Relaxed point defects in ThMo6Se3S5 (R3)

Each is one defect in a periodic cell, named by the atoms that it adds and removes. Nearby atoms may have rearranged, and its site needn't be the most stable one. Unless it was free, the lattice is the bulk crystal's, which may come from another functional.

One Se vacancy (Mo24S20Se11Th4), relaxed in r2SCAN+rVV10:
59
Lattice="0 10.7131 3.8351 9.2778 -5.3565 3.8351 9.2778 5.3565 -3.8351" pbc="T T T"
S 9.245 5.368 -1.079
S 7.501 2.332 -0.984
S 7.536 8.374 -0.962
S 12.752 5.385 -0.925
Mo 5.271 1.301 -0.844
Mo 14.553 1.333 -0.804
Mo 3.127 2.804 -0.837
Mo 12.407 2.833 -0.807
Mo 5.503 3.909 -0.836
Mo 14.778 3.943 -0.809
Mo 9.899 9.249 -0.798
Mo 7.791 10.807 -0.802
Mo 10.168 11.891 -0.781
Mo 8.39 4.109 0.79
Mo 10.759 5.293 0.779
Mo 8.631 6.759 0.79
Se 15.735 -0.273 0.947
Se 5.802 10.6 0.941
Se 6.458 -0.253 0.966
Se 1.18 2.532 0.962
Se 10.447 2.576 0.953
S 4.636 2.663 1.035
Se 6.249 5.715 0.973
Se 15.582 5.729 0.979
Se 10.914 13.753 0.975
S 13.912 2.704 1.065
S 9.299 10.623 1.072
S 13.841 8.051 2.73
S 9.314 -0.015 2.804
S 12.133 5.062 2.831
S 4.627 8.034 2.794
S 7.499 -2.997 2.893
S 12.777 -0.033 2.886
S 7.568 3.055 2.89
Mo 10.145 6.625 2.915
S 8.137 8.029 2.858
S 17.443 7.971 2.908
S 2.907 11.071 2.864
S 12.187 11.104 2.907
Mo 9.934 4.015 2.995
S 2.855 4.897 2.982
Mo 7.784 5.518 3.005
Th 13.917 2.64 3.805
Th 4.78 2.711 3.764
Th 9.282 10.722 3.807
Mo 13.024 6.779 4.62
Mo 6.163 7.918 4.649
Mo 15.425 7.894 4.613
Mo 3.982 9.441 4.649
Mo 13.264 9.433 4.632
Mo 8.414 -1.275 4.652
Mo 10.828 -0.184 4.683
Mo 8.666 1.369 4.667
Mo 3.756 6.783 4.665
Se 11.109 2.389 4.821
Se 5.84 5.278 4.819
Se 10.917 8.414 4.758
S 9.308 5.396 4.876
Th 9.279 5.324 7.591
